Relaxed surfaces of Zr9O2N4 (P-3c1)

Miller indices refer to the conventional cell with roughly a = 5.7 Å, c = 15.7 Å. A slab's termination, or an adsorbate's site, needn't be the most stable one. Unless it was free, the lattice is the bulk crystal's, which may come from another functional.

A (11-23) slab with S added as an adsorbate (32 N, 16 O, 1 S and 72 Zr atoms), relaxed in r2SCAN with the first 63 atoms held:
121
Lattice="9.7836 0 0 4.8918 17.8175 0 0 0 24.8886" pbc="T T F"
O 9.782 4.577 6.506
N 6.47 16.441 6.671
N 8.091 10.422 6.901
O 4.879 0.936 7.326
Zr 9.721 2.673 7.267
N 3.276 6.834 7.305
Zr 8.145 8.449 7.301
N 11.421 12.8 7.278
O 4.883 12.969 7.331
Zr 6.518 14.538 7.323
N 8.127 1.055 7.374
Zr 6.521 2.441 7.435
Zr 3.244 2.547 7.449
N 6.513 6.927 7.367
Zr 4.843 8.366 7.388
Zr 11.54 8.47 7.431
Zr 12.955 14.341 7.433
Zr 9.862 14.425 7.418
Zr 4.857 17.314 7.648
Zr 1.636 5.306 7.69
Zr 4.88 5.341 7.69
Zr 8.16 5.333 7.663
Zr 3.213 11.237 7.702
Zr 9.859 11.293 7.683
Zr 6.448 11.351 7.65
Zr 8.143 17.189 7.713
Zr 11.413 17.188 7.722
N 1.62 3.201 8.645
N 8.157 15.099 8.636
O 4.876 3.299 8.727
O 9.805 9.15 8.689
N 3.272 9.253 8.758
N 11.403 15.205 8.759
Zr 1.618 1.216 9.723
Zr 6.58 7.14 9.745
Zr 9.756 7.098 9.747
Zr 8.099 13.108 9.737
Zr 4.885 1.173 9.77
Zr 8.14 1.212 9.759
Zr 3.267 7.109 9.756
N 6.555 11.408 9.839
Zr 4.913 13.087 9.78
Zr 11.446 13.084 9.761
N 8.142 5.477 9.898
O 9.739 11.525 9.917
O 4.89 17.374 9.888
N 1.616 5.609 9.971
N 8.108 17.499 9.978
Zr 9.817 3.97 10.114
Zr 4.903 9.895 10.146
Zr 9.735 15.853 10.148
Zr 6.541 3.929 10.214
Zr 3.208 3.974 10.162
Zr 8.167 9.857 10.177
Zr 11.406 9.889 10.173
Zr 6.561 15.817 10.177
Zr 13.028 15.811 10.22
N 6.515 1.822 11.164
O 9.772 1.953 11.217
O 4.904 7.806 11.172
N 8.161 7.938 11.225
N 13.047 13.725 11.169
N 6.52 13.851 11.22
Zr 1.671 5.807 12.204
Zr 8.138 5.834 12.174
Zr 9.835 11.726 12.239
Zr 6.551 11.771 12.159
Zr 13 11.755 12.211
Zr 4.88 17.676 12.241
Zr 8.159 17.691 12.218
Zr 11.402 17.725 12.227
Zr 4.848 5.795 12.309
N 3.286 4.151 12.427
N 11.441 10.076 12.414
N 6.518 4.276 12.478
O 4.91 10.203 12.488
O 9.83 16.056 12.476
N 13.007 16.168 12.549
Zr 1.63 2.646 12.626
Zr 8.103 2.616 12.625
Zr 4.926 2.657 12.63
Zr 6.523 8.54 12.632
Zr 9.777 8.579 12.64
Zr 4.868 14.488 12.609
Zr 8.123 14.496 12.629
Zr 3.267 8.554 12.688
Zr 11.467 14.465 12.652
N 1.613 0.503 13.632
O 9.789 6.484 13.629
N 8.167 12.376 13.627
O 4.859 0.63 13.706
N 3.24 6.604 13.716
N 11.414 12.477 13.748
Zr 9.805 4.439 14.594
Zr 3.141 4.473 14.659
Zr 6.677 4.498 14.672
Zr 4.931 10.302 14.716
Zr 8.167 10.382 14.662
Zr 11.425 10.383 14.681
Zr 13.125 16.231 14.733
Zr 6.566 16.341 14.687
Zr 9.703 16.286 14.709
Zr 6.607 13.236 14.948
Zr 3.129 1.304 14.957
Zr 9.819 1.402 14.993
N 8.152 2.833 15.007
N 6.571 8.8 14.952
Zr 9.706 13.148 14.974
Zr 6.49 1.344 15.099
N 1.603 2.912 15.076
Zr 4.955 7.182 15.149
Zr 11.389 7.175 15.056
Zr 8.102 7.274 15.06
O 9.793 8.815 15.055
Zr 13.044 13.032 15.078
O 4.896 14.607 15.061
N 8.144 14.776 15.109
N 11.483 17.184 15.455
N 3.303 11.13 15.745
O 6.606 6.138 15.916
S 3.206 6.237 16.749

A (11-23) slab (32 N, 16 O and 72 Zr atoms), relaxed in r2SCAN with the first 63 atoms held:
120
Lattice="9.7836 0 0 4.8918 17.8175 0 0 0 24.8886" pbc="T T F"
O 9.782 4.577 6.506
N 6.47 16.441 6.671
N 8.091 10.422 6.901
O 4.879 0.936 7.326
Zr 9.721 2.673 7.267
N 3.276 6.834 7.305
Zr 8.145 8.449 7.301
N 11.421 12.8 7.278
O 4.883 12.969 7.331
Zr 6.518 14.538 7.323
N 8.127 1.055 7.374
Zr 6.521 2.441 7.435
Zr 3.244 2.547 7.449
N 6.513 6.927 7.367
Zr 4.843 8.366 7.388
Zr 11.54 8.47 7.431
Zr 12.955 14.341 7.433
Zr 9.862 14.425 7.418
Zr 4.857 17.314 7.648
Zr 1.636 5.306 7.69
Zr 4.88 5.341 7.69
Zr 8.16 5.333 7.663
Zr 3.213 11.237 7.702
Zr 9.859 11.293 7.683
Zr 6.448 11.351 7.65
Zr 8.143 17.189 7.713
Zr 11.413 17.188 7.722
N 1.62 3.201 8.645
N 8.157 15.099 8.636
O 4.876 3.299 8.727
O 9.805 9.15 8.689
N 3.272 9.253 8.758
N 11.403 15.205 8.759
Zr 1.618 1.216 9.723
Zr 6.58 7.14 9.745
Zr 9.756 7.098 9.747
Zr 8.099 13.108 9.737
Zr 4.885 1.173 9.77
Zr 8.14 1.212 9.759
Zr 3.267 7.109 9.756
N 6.555 11.408 9.839
Zr 4.913 13.087 9.78
Zr 11.446 13.084 9.761
N 8.142 5.477 9.898
O 9.739 11.525 9.917
O 4.89 17.374 9.888
N 1.616 5.609 9.971
N 8.108 17.499 9.978
Zr 9.817 3.97 10.114
Zr 4.903 9.895 10.146
Zr 9.735 15.853 10.148
Zr 6.541 3.929 10.214
Zr 3.208 3.974 10.162
Zr 8.167 9.857 10.177
Zr 11.406 9.889 10.173
Zr 6.561 15.817 10.177
Zr 13.028 15.811 10.22
N 6.515 1.822 11.164
O 9.772 1.953 11.217
O 4.904 7.806 11.172
N 8.161 7.938 11.225
N 13.047 13.725 11.169
N 6.52 13.851 11.22
Zr 1.673 5.811 12.209
Zr 8.141 5.835 12.184
Zr 9.832 11.724 12.24
Zr 6.548 11.773 12.162
Zr 13 11.756 12.213
Zr 4.878 17.677 12.241
Zr 8.158 17.693 12.217
Zr 11.399 17.725 12.226
Zr 4.853 5.796 12.305
N 3.281 4.163 12.413
N 11.442 10.077 12.416
N 6.522 4.278 12.484
O 4.907 10.205 12.485
O 9.83 16.057 12.476
Zr 1.627 2.644 12.626
Zr 8.102 2.615 12.628
Zr 4.926 2.655 12.627
Zr 6.521 8.537 12.639
Zr 9.776 8.58 12.645
Zr 4.868 14.488 12.607
Zr 8.124 14.496 12.629
N 13.006 16.168 12.551
Zr 3.267 8.555 12.669
Zr 11.466 14.465 12.65
N 1.611 0.501 13.63
N 8.164 12.377 13.631
O 4.86 0.627 13.708
O 9.794 6.481 13.655
N 3.253 6.593 13.753
N 11.408 12.478 13.75
Zr 3.129 4.447 14.63
Zr 9.803 4.427 14.615
Zr 6.666 4.497 14.682
Zr 4.909 10.288 14.717
Zr 8.157 10.382 14.669
Zr 11.422 10.386 14.689
Zr 13.124 16.228 14.734
Zr 6.565 16.343 14.687
Zr 9.706 16.287 14.709
N 6.567 8.791 14.947
Zr 3.132 1.295 14.956
Zr 9.819 1.392 14.996
N 8.154 2.83 15.011
Zr 11.405 7.189 14.972
Zr 6.609 13.241 14.951
Zr 9.705 13.15 14.971
Zr 6.489 1.345 15.105
N 1.6 2.904 15.079
Zr 4.952 7.169 15.082
Zr 8.092 7.273 15.082
O 9.788 8.828 15.076
Zr 13.043 13.034 15.075
O 4.897 14.605 15.058
N 8.145 14.778 15.111
N 11.484 17.185 15.455
N 3.299 11.141 15.746
O 6.569 6.144 15.933

A (11-23) slab with H added as an adsorbate (1 H, 32 N, 16 O and 72 Zr atoms), relaxed in r2SCAN with the first 63 atoms held:
121
Lattice="9.7836 0 0 4.8918 17.8175 0 0 0 24.8886" pbc="T T F"
O 9.782 4.577 6.506
N 6.47 16.441 6.671
N 8.091 10.422 6.901
O 4.879 0.936 7.326
Zr 9.721 2.673 7.267
N 3.276 6.834 7.305
Zr 8.145 8.449 7.301
N 11.421 12.8 7.278
O 4.883 12.969 7.331
Zr 6.518 14.538 7.323
N 8.127 1.055 7.374
Zr 6.521 2.441 7.435
Zr 3.244 2.547 7.449
N 6.513 6.927 7.367
Zr 4.843 8.366 7.388
Zr 11.54 8.47 7.431
Zr 12.955 14.341 7.433
Zr 9.862 14.425 7.418
Zr 4.857 17.314 7.648
Zr 1.636 5.306 7.69
Zr 4.88 5.341 7.69
Zr 8.16 5.333 7.663
Zr 3.213 11.237 7.702
Zr 9.859 11.293 7.683
Zr 6.448 11.351 7.65
Zr 8.143 17.189 7.713
Zr 11.413 17.188 7.722
N 1.62 3.201 8.645
N 8.157 15.099 8.636
O 4.876 3.299 8.727
O 9.805 9.15 8.689
N 3.272 9.253 8.758
N 11.403 15.205 8.759
Zr 1.618 1.216 9.723
Zr 6.58 7.14 9.745
Zr 9.756 7.098 9.747
Zr 8.099 13.108 9.737
Zr 4.885 1.173 9.77
Zr 8.14 1.212 9.759
Zr 3.267 7.109 9.756
N 6.555 11.408 9.839
Zr 4.913 13.087 9.78
Zr 11.446 13.084 9.761
N 8.142 5.477 9.898
O 9.739 11.525 9.917
O 4.89 17.374 9.888
N 1.616 5.609 9.971
N 8.108 17.499 9.978
Zr 9.817 3.97 10.114
Zr 4.903 9.895 10.146
Zr 9.735 15.853 10.148
Zr 6.541 3.929 10.214
Zr 3.208 3.974 10.162
Zr 8.167 9.857 10.177
Zr 11.406 9.889 10.173
Zr 6.561 15.817 10.177
Zr 13.028 15.811 10.22
N 6.515 1.822 11.164
O 9.772 1.953 11.217
O 4.904 7.806 11.172
N 8.161 7.938 11.225
N 13.047 13.725 11.169
N 6.52 13.851 11.22
Zr 1.673 5.805 12.21
Zr 8.144 5.834 12.187
Zr 9.829 11.723 12.242
Zr 6.544 11.772 12.161
Zr 12.996 11.755 12.213
Zr 4.878 17.678 12.239
Zr 8.158 17.692 12.216
Zr 11.4 17.727 12.23
Zr 4.857 5.799 12.306
N 3.279 4.166 12.41
N 11.447 10.077 12.415
N 6.524 4.279 12.488
O 4.902 10.204 12.487
O 9.83 16.058 12.477
N 13.005 16.169 12.548
Zr 1.625 2.635 12.621
Zr 8.102 2.619 12.637
Zr 4.926 2.654 12.625
Zr 6.519 8.533 12.64
Zr 9.781 8.585 12.643
Zr 4.866 14.489 12.608
Zr 8.121 14.496 12.629
Zr 11.464 14.466 12.649
Zr 3.269 8.551 12.669
N 1.608 0.502 13.631
O 9.798 6.478 13.612
N 8.161 12.378 13.628
O 4.855 0.628 13.709
N 11.405 12.479 13.749
N 3.243 6.596 13.766
Zr 3.138 4.442 14.618
Zr 9.82 4.459 14.65
Zr 6.662 4.502 14.687
Zr 4.914 10.285 14.716
Zr 8.157 10.382 14.657
Zr 11.414 10.368 14.687
Zr 13.121 16.23 14.731
Zr 6.563 16.344 14.682
Zr 9.702 16.285 14.709
N 6.56 8.77 14.92
Zr 3.127 1.297 14.955
Zr 9.811 1.411 14.992
N 8.143 2.839 15.022
Zr 11.389 7.152 14.997
Zr 9.703 13.146 14.971
Zr 6.607 13.241 14.951
Zr 6.486 1.35 15.101
N 1.593 2.91 15.083
Zr 4.956 7.168 15.084
Zr 8.109 7.27 15.105
O 9.77 8.834 15.08
Zr 13.031 13.035 15.071
O 4.892 14.603 15.061
N 8.142 14.778 15.111
N 11.481 17.187 15.452
N 3.302 11.138 15.732
O 6.563 6.139 15.949
H 9.695 6.135 16.054

A (11-23) slab with H added as an adsorbate (1 H, 32 N, 16 O and 72 Zr atoms), relaxed in r2SCAN with the first 63 atoms held:
121
Lattice="9.7836 0 0 4.8918 17.8175 0 0 0 24.8886" pbc="T T F"
O 9.782 4.577 6.506
N 6.47 16.441 6.671
N 8.091 10.422 6.901
O 4.879 0.936 7.326
Zr 9.721 2.673 7.267
N 3.276 6.834 7.305
Zr 8.145 8.449 7.301
N 11.421 12.8 7.278
O 4.883 12.969 7.331
Zr 6.518 14.538 7.323
N 8.127 1.055 7.374
Zr 6.521 2.441 7.435
Zr 3.244 2.547 7.449
N 6.513 6.927 7.367
Zr 4.843 8.366 7.388
Zr 11.54 8.47 7.431
Zr 12.955 14.341 7.433
Zr 9.862 14.425 7.418
Zr 4.857 17.314 7.648
Zr 1.636 5.306 7.69
Zr 4.88 5.341 7.69
Zr 8.16 5.333 7.663
Zr 3.213 11.237 7.702
Zr 9.859 11.293 7.683
Zr 6.448 11.351 7.65
Zr 8.143 17.189 7.713
Zr 11.413 17.188 7.722
N 1.62 3.201 8.645
N 8.157 15.099 8.636
O 4.876 3.299 8.727
O 9.805 9.15 8.689
N 3.272 9.253 8.758
N 11.403 15.205 8.759
Zr 1.618 1.216 9.723
Zr 6.58 7.14 9.745
Zr 9.756 7.098 9.747
Zr 8.099 13.108 9.737
Zr 4.885 1.173 9.77
Zr 8.14 1.212 9.759
Zr 3.267 7.109 9.756
N 6.555 11.408 9.839
Zr 4.913 13.087 9.78
Zr 11.446 13.084 9.761
N 8.142 5.477 9.898
O 9.739 11.525 9.917
O 4.89 17.374 9.888
N 1.616 5.609 9.971
N 8.108 17.499 9.978
Zr 9.817 3.97 10.114
Zr 4.903 9.895 10.146
Zr 9.735 15.853 10.148
Zr 6.541 3.929 10.214
Zr 3.208 3.974 10.162
Zr 8.167 9.857 10.177
Zr 11.406 9.889 10.173
Zr 6.561 15.817 10.177
Zr 13.028 15.811 10.22
N 6.515 1.822 11.164
O 9.772 1.953 11.217
O 4.904 7.806 11.172
N 8.161 7.938 11.225
N 13.047 13.725 11.169
N 6.52 13.851 11.22
Zr 1.673 5.808 12.198
Zr 8.144 5.838 12.18
Zr 9.833 11.722 12.241
Zr 6.546 11.773 12.163
Zr 13.001 11.755 12.215
Zr 4.879 17.676 12.242
Zr 8.159 17.692 12.218
Zr 11.401 17.724 12.223
Zr 4.856 5.801 12.297
N 3.283 4.15 12.414
N 11.438 10.075 12.413
N 6.525 4.278 12.481
O 4.911 10.204 12.482
O 9.83 16.057 12.477
Zr 1.628 2.639 12.622
Zr 8.103 2.616 12.626
Zr 4.926 2.66 12.632
Zr 6.521 8.538 12.64
Zr 9.776 8.579 12.643
Zr 4.869 14.489 12.607
Zr 8.125 14.496 12.629
N 13.008 16.166 12.552
Zr 3.266 8.555 12.681
Zr 11.466 14.464 12.652
N 1.614 0.501 13.633
N 8.167 12.372 13.633
O 4.864 0.631 13.708
O 9.803 6.485 13.667
N 3.257 6.594 13.696
N 11.41 12.475 13.752
Zr 9.809 4.426 14.61
Zr 3.134 4.476 14.626
Zr 6.675 4.498 14.678
Zr 4.902 10.289 14.717
Zr 8.157 10.372 14.664
Zr 11.427 10.378 14.687
Zr 13.122 16.229 14.736
Zr 6.566 16.345 14.688
Zr 9.705 16.29 14.708
N 6.551 8.772 14.943
Zr 6.613 13.241 14.949
Zr 3.135 1.309 14.956
Zr 9.825 1.393 14.995
N 8.16 2.835 15.01
Zr 11.423 7.17 14.99
Zr 9.707 13.148 14.969
Zr 6.499 1.343 15.104
N 1.61 2.913 15.081
Zr 4.95 7.176 15.103
Zr 8.097 7.262 15.082
O 9.799 8.808 15.07
Zr 13.051 13.026 15.071
O 4.902 14.604 15.052
N 8.147 14.779 15.113
N 11.482 17.182 15.462
N 3.292 11.139 15.761
O 6.553 6.137 15.943
H 3.246 6.234 16.121

A (11-23) slab with H added as an adsorbate (1 H, 32 N, 16 O and 72 Zr atoms), relaxed in r2SCAN with the first 63 atoms held:
121
Lattice="9.7836 0 0 4.8918 17.8175 0 0 0 24.8886" pbc="T T F"
O 9.782 4.577 6.506
N 6.47 16.441 6.671
N 8.091 10.422 6.901
O 4.879 0.936 7.326
Zr 9.721 2.673 7.267
N 3.276 6.834 7.305
Zr 8.145 8.449 7.301
N 11.421 12.8 7.278
O 4.883 12.969 7.331
Zr 6.518 14.538 7.323
N 8.127 1.055 7.374
Zr 6.521 2.441 7.435
Zr 3.244 2.547 7.449
N 6.513 6.927 7.367
Zr 4.843 8.366 7.388
Zr 11.54 8.47 7.431
Zr 12.955 14.341 7.433
Zr 9.862 14.425 7.418
Zr 4.857 17.314 7.648
Zr 1.636 5.306 7.69
Zr 4.88 5.341 7.69
Zr 8.16 5.333 7.663
Zr 3.213 11.237 7.702
Zr 9.859 11.293 7.683
Zr 6.448 11.351 7.65
Zr 8.143 17.189 7.713
Zr 11.413 17.188 7.722
N 1.62 3.201 8.645
N 8.157 15.099 8.636
O 4.876 3.299 8.727
O 9.805 9.15 8.689
N 3.272 9.253 8.758
N 11.403 15.205 8.759
Zr 1.618 1.216 9.723
Zr 6.58 7.14 9.745
Zr 9.756 7.098 9.747
Zr 8.099 13.108 9.737
Zr 4.885 1.173 9.77
Zr 8.14 1.212 9.759
Zr 3.267 7.109 9.756
N 6.555 11.408 9.839
Zr 4.913 13.087 9.78
Zr 11.446 13.084 9.761
N 8.142 5.477 9.898
O 9.739 11.525 9.917
O 4.89 17.374 9.888
N 1.616 5.609 9.971
N 8.108 17.499 9.978
Zr 9.817 3.97 10.114
Zr 4.903 9.895 10.146
Zr 9.735 15.853 10.148
Zr 6.541 3.929 10.214
Zr 3.208 3.974 10.162
Zr 8.167 9.857 10.177
Zr 11.406 9.889 10.173
Zr 6.561 15.817 10.177
Zr 13.028 15.811 10.22
N 6.515 1.822 11.164
O 9.772 1.953 11.217
O 4.904 7.806 11.172
N 8.161 7.938 11.225
N 13.047 13.725 11.169
N 6.52 13.851 11.22
Zr 1.673 5.811 12.209
Zr 8.14 5.834 12.184
Zr 9.833 11.723 12.238
Zr 6.551 11.772 12.16
Zr 13.002 11.759 12.21
Zr 4.874 17.675 12.24
Zr 8.148 17.683 12.224
Zr 11.401 17.728 12.226
Zr 4.852 5.796 12.306
N 3.276 4.161 12.412
N 11.446 10.077 12.419
N 6.521 4.278 12.483
O 4.906 10.205 12.489
O 9.833 16.056 12.476
Zr 1.62 2.639 12.631
Zr 8.1 2.615 12.629
Zr 4.922 2.654 12.62
Zr 6.522 8.538 12.639
Zr 9.777 8.579 12.644
Zr 4.872 14.491 12.614
Zr 8.129 14.493 12.624
Zr 11.463 14.458 12.641
N 12.996 16.165 12.56
Zr 3.266 8.552 12.67
N 1.61 0.488 13.639
N 8.168 12.375 13.625
O 4.856 0.622 13.715
O 9.793 6.479 13.657
N 11.411 12.482 13.748
N 3.254 6.59 13.756
Zr 3.131 4.446 14.626
Zr 9.801 4.428 14.618
Zr 6.663 4.497 14.679
Zr 4.918 10.295 14.716
Zr 8.158 10.382 14.669
Zr 11.422 10.39 14.688
Zr 6.568 16.345 14.72
Zr 9.711 16.29 14.711
Zr 13.156 16.255 14.733
N 6.566 8.792 14.944
Zr 6.613 13.232 14.943
Zr 3.134 1.306 14.955
Zr 9.812 1.38 15.013
N 8.157 2.824 15.009
Zr 11.404 7.191 14.972
Zr 9.706 13.15 14.968
Zr 6.47 1.359 15.101
N 1.596 2.89 15.076
Zr 4.954 7.172 15.085
Zr 8.092 7.272 15.084
O 9.79 8.828 15.077
Zr 13.032 13.054 15.079
O 4.9 14.594 15.061
N 8.147 14.787 15.103
N 11.504 17.198 15.444
N 3.305 11.156 15.735
H 4.981 17.26 15.818
O 6.566 6.141 15.932

A (11-23) slab with N added as an adsorbate (33 N, 16 O and 72 Zr atoms), relaxed in r2SCAN with the first 63 atoms held:
121
Lattice="9.7836 0 0 4.8918 17.8175 0 0 0 24.8886" pbc="T T F"
O 9.782 4.577 6.506
N 6.47 16.441 6.671
N 8.091 10.422 6.901
O 4.879 0.936 7.326
Zr 9.721 2.673 7.267
N 3.276 6.834 7.305
Zr 8.145 8.449 7.301
N 11.421 12.8 7.278
O 4.883 12.969 7.331
Zr 6.518 14.538 7.323
N 8.127 1.055 7.374
Zr 6.521 2.441 7.435
Zr 3.244 2.547 7.449
N 6.513 6.927 7.367
Zr 4.843 8.366 7.388
Zr 11.54 8.47 7.431
Zr 12.955 14.341 7.433
Zr 9.862 14.425 7.418
Zr 4.857 17.314 7.648
Zr 1.636 5.306 7.69
Zr 4.88 5.341 7.69
Zr 8.16 5.333 7.663
Zr 3.213 11.237 7.702
Zr 9.859 11.293 7.683
Zr 6.448 11.351 7.65
Zr 8.143 17.189 7.713
Zr 11.413 17.188 7.722
N 1.62 3.201 8.645
N 8.157 15.099 8.636
O 4.876 3.299 8.727
O 9.805 9.15 8.689
N 3.272 9.253 8.758
N 11.403 15.205 8.759
Zr 1.618 1.216 9.723
Zr 6.58 7.14 9.745
Zr 9.756 7.098 9.747
Zr 8.099 13.108 9.737
Zr 4.885 1.173 9.77
Zr 8.14 1.212 9.759
Zr 3.267 7.109 9.756
N 6.555 11.408 9.839
Zr 4.913 13.087 9.78
Zr 11.446 13.084 9.761
N 8.142 5.477 9.898
O 9.739 11.525 9.917
O 4.89 17.374 9.888
N 1.616 5.609 9.971
N 8.108 17.499 9.978
Zr 9.817 3.97 10.114
Zr 4.903 9.895 10.146
Zr 9.735 15.853 10.148
Zr 6.541 3.929 10.214
Zr 3.208 3.974 10.162
Zr 8.167 9.857 10.177
Zr 11.406 9.889 10.173
Zr 6.561 15.817 10.177
Zr 13.028 15.811 10.22
N 6.515 1.822 11.164
O 9.772 1.953 11.217
O 4.904 7.806 11.172
N 8.161 7.938 11.225
N 13.047 13.725 11.169
N 6.52 13.851 11.22
Zr 1.689 5.785 12.233
Zr 8.133 5.832 12.18
Zr 9.836 11.726 12.239
Zr 6.543 11.773 12.165
Zr 13.009 11.76 12.21
Zr 4.874 17.685 12.242
Zr 8.147 17.672 12.205
Zr 11.398 17.703 12.189
Zr 4.86 5.798 12.291
N 3.292 4.144 12.448
N 11.46 10.082 12.408
N 6.526 4.28 12.519
O 4.903 10.208 12.491
O 9.83 16.019 12.454
N 13.016 16.169 12.547
Zr 1.644 2.639 12.634
Zr 4.942 2.641 12.645
Zr 8.106 2.607 12.644
Zr 6.54 8.556 12.626
Zr 9.794 8.593 12.615
Zr 4.872 14.497 12.606
Zr 8.125 14.496 12.627
Zr 3.276 8.557 12.664
Zr 11.471 14.467 12.651
O 4.865 0.504 13.638
N 8.17 12.382 13.629
N 1.625 0.483 13.652
O 9.789 6.466 13.67
N 3.262 6.577 13.766
N 11.42 12.48 13.751
Zr 9.791 4.422 14.694
Zr 3.316 4.456 14.726
Zr 4.926 10.293 14.733
Zr 8.163 10.407 14.669
Zr 11.432 10.403 14.678
Zr 13.115 16.236 14.74
Zr 6.562 16.334 14.689
Zr 9.722 16.303 14.704
Zr 6.468 4.432 14.76
Zr 3.211 1.381 14.923
Zr 11.421 7.228 14.93
Zr 9.861 1.406 15.003
N 4.877 2.783 15.008
N 8.152 2.838 15.024
Zr 8.159 7.349 14.966
N 6.563 8.738 15.002
Zr 6.619 13.243 14.96
Zr 9.713 13.164 14.968
Zr 6.501 1.375 15.076
N 1.636 2.943 15.068
Zr 4.976 7.125 15.123
O 9.802 8.845 15.075
Zr 13.062 13.041 15.071
O 4.908 14.616 15.064
N 8.151 14.782 15.114
N 11.482 17.169 15.478
N 3.313 11.143 15.741
O 4.869 5.32 15.978

A (10-12) slab with Zr6O4 beyond the crystal's formula (24 N, 16 O and 60 Zr atoms), relaxed in r2SCAN:
100
Lattice="5.6486 0 0 0 18.4768 0 0 0 28.8876" pbc="T T F"
O 5.4 8.735 7.628
O 3.073 17.973 7.628
Zr 4.609 0.582 8.346
Zr 3.864 9.82 8.346
Zr 3.932 3.797 8.417
Zr 4.756 6.883 8.394
Zr 4.541 13.036 8.417
Zr 3.716 16.121 8.394
O 2.856 1.966 8.926
N 0.061 4.968 8.9
N 2.876 8.019 8.926
O 5.617 11.205 8.926
N 2.763 14.207 8.9
N 5.597 17.257 8.926
Zr 0.93 9.083 9.514
Zr 1.895 18.321 9.514
Zr 0.963 3.002 9.614
Zr 1.942 6.038 9.578
Zr 1.861 12.24 9.614
Zr 0.882 15.277 9.578
Zr 3.797 2.058 11.05
Zr 3.803 8.247 11.034
Zr 4.676 11.297 11.05
Zr 4.669 17.485 11.034
Zr 4.753 5.106 11.062
Zr 3.72 14.344 11.062
N 2.786 0.031 11.596
N 0.045 3.111 11.644
O 2.843 6.215 11.635
N 0.038 9.27 11.596
N 2.779 12.349 11.644
O 5.63 15.453 11.635
Zr 1.003 1.22 12.348
Zr 0.956 7.367 12.346
Zr 1.821 10.459 12.348
Zr 1.869 16.605 12.346
Zr 1.853 4.272 12.373
Zr 0.971 13.51 12.373
N 2.835 2.382 13.101
N 0.013 5.476 13.112
O 2.827 8.526 13.084
N 5.638 11.621 13.101
N 2.811 14.715 13.112
O 5.646 17.764 13.084
Zr 3.707 0.371 13.727
Zr 4.741 3.438 13.724
Zr 4.766 9.61 13.727
Zr 3.732 12.676 13.724
Zr 3.771 6.513 13.755
Zr 4.702 15.752 13.755
Zr 0.947 5.66 15.133
Zr 1.878 14.899 15.133
Zr 1.941 2.564 15.161
Zr 1.917 8.736 15.164
Zr 0.883 11.802 15.161
Zr 0.908 17.974 15.164
N 2.813 0.553 15.787
O 0.003 3.648 15.803
N 2.838 6.697 15.776
N 0.011 9.791 15.787
O 2.821 12.886 15.803
N 5.635 15.936 15.776
Zr 4.645 1.715 16.539
Zr 3.78 4.807 16.542
Zr 4.677 7.902 16.514
Zr 3.828 10.953 16.539
Zr 4.693 14.045 16.542
Zr 3.795 17.14 16.514
N 2.869 9.063 17.244
N 5.603 18.301 17.244
N 2.862 2.904 17.291
O 0.018 5.959 17.253
N 5.611 12.142 17.291
O 2.806 15.197 17.253
Zr 1.852 0.877 17.838
Zr 1.929 7.068 17.826
Zr 0.972 10.115 17.838
Zr 0.895 16.306 17.826
Zr 0.979 3.927 17.854
Zr 1.845 13.165 17.854
Zr 4.766 6.135 19.309
Zr 3.787 9.172 19.274
Zr 3.707 15.374 19.309
Zr 4.686 18.41 19.274
Zr 3.754 3.091 19.373
Zr 4.719 12.329 19.373
O 2.792 0.969 19.961
N 0.052 4.155 19.961
N 2.886 7.205 19.988
O 0.032 10.207 19.961
N 2.773 13.393 19.961
N 5.587 16.444 19.988
Zr 1.04 2.353 20.541
Zr 1.932 5.291 20.493
Zr 1.108 8.376 20.471
Zr 1.785 11.592 20.541
Zr 0.892 14.529 20.493
Zr 1.717 17.615 20.471
O 2.576 3.439 21.26
O 0.249 12.677 21.26

A (10-12) slab with Zr15O6 beyond the crystal's formula (20 N, 16 O and 60 Zr atoms), relaxed in r2SCAN:
96
Lattice="5.6486 0 0 0 18.4768 0 0 0 28.8876" pbc="T T F"
O 5.483 8.708 7.647
O 3.24 17.975 7.637
Zr 3.925 9.793 8.333
Zr 3.601 16.035 8.321
Zr 4.665 0.699 8.41
Zr 3.864 3.762 8.351
Zr 4.543 12.986 8.386
Zr 4.922 6.891 8.499
N 2.981 7.99 8.917
O 0.004 11.188 8.925
N 2.749 14.142 8.878
O 2.882 1.964 8.953
Zr 0.983 9.079 9.538
Zr 2.04 18.339 9.494
Zr 0.92 2.976 9.616
Zr 2.145 6.037 9.554
Zr 1.884 12.214 9.615
Zr 0.857 15.19 9.587
Zr 3.835 8.253 11.044
Zr 4.695 11.296 11.048
Zr 3.714 14.339 11.034
Zr 4.629 17.469 11.017
Zr 3.779 2.088 11.07
Zr 4.711 5.095 11.116
N 2.764 0.04 11.593
N 0.061 9.281 11.602
N 2.798 12.345 11.644
O 5.615 15.445 11.63
N 0.031 3.112 11.658
O 2.83 6.209 11.662
Zr 0.994 1.229 12.345
Zr 0.972 7.371 12.338
Zr 1.846 16.596 12.323
Zr 1.838 4.263 12.389
Zr 1.835 10.458 12.367
Zr 0.977 13.508 12.37
O 0.004 17.766 13.047
N 2.819 2.382 13.122
N 0.032 5.483 13.124
O 2.831 8.526 13.096
N 5.644 11.626 13.102
N 2.805 14.718 13.096
Zr 3.703 0.37 13.713
Zr 4.735 3.435 13.741
Zr 4.767 9.611 13.729
Zr 3.741 12.684 13.712
Zr 4.694 15.75 13.739
Zr 3.782 6.512 13.765
Zr 0.955 5.662 15.149
Zr 1.867 14.9 15.122
Zr 0.913 17.977 15.147
Zr 1.946 2.565 15.174
Zr 1.907 8.728 15.176
Zr 0.882 11.801 15.159
N 2.829 0.553 15.766
O 5.644 3.646 15.84
N 2.844 6.694 15.792
N 0.005 9.786 15.786
O 2.817 12.886 15.791
N 5.617 15.928 15.763
Zr 4.655 1.706 16.543
Zr 4.672 7.904 16.518
Zr 3.814 10.954 16.521
Zr 4.677 14.041 16.55
Zr 3.81 17.149 16.499
Zr 3.803 4.816 16.565
N 2.85 9.067 17.243
O 2.818 15.203 17.226
N 5.617 18.3 17.23
N 2.884 2.895 17.294
O 0.034 5.967 17.257
N 5.588 12.131 17.285
Zr 1.869 0.847 17.817
Zr 0.954 10.116 17.839
Zr 1.814 13.159 17.843
Zr 0.938 16.317 17.772
Zr 1.019 3.943 17.87
Zr 1.935 7.073 17.853
Zr 4.791 6.222 19.301
Zr 3.764 9.198 19.273
Zr 4.666 12.333 19.349
Zr 3.503 15.375 19.334
Zr 4.729 18.436 19.272
Zr 3.609 3.073 19.393
O 2.766 0.971 19.935
N 2.9 7.27 20.01
O 5.644 10.224 19.963
N 2.668 13.421 19.971
Zr 0.727 14.521 20.388
Zr 0.983 2.236 20.477
Zr 1.105 8.426 20.502
Zr 1.785 17.65 20.537
Zr 2.047 5.377 20.567
Zr 1.724 11.619 20.555
O 0.166 12.704 21.241
O 2.409 3.437 21.251
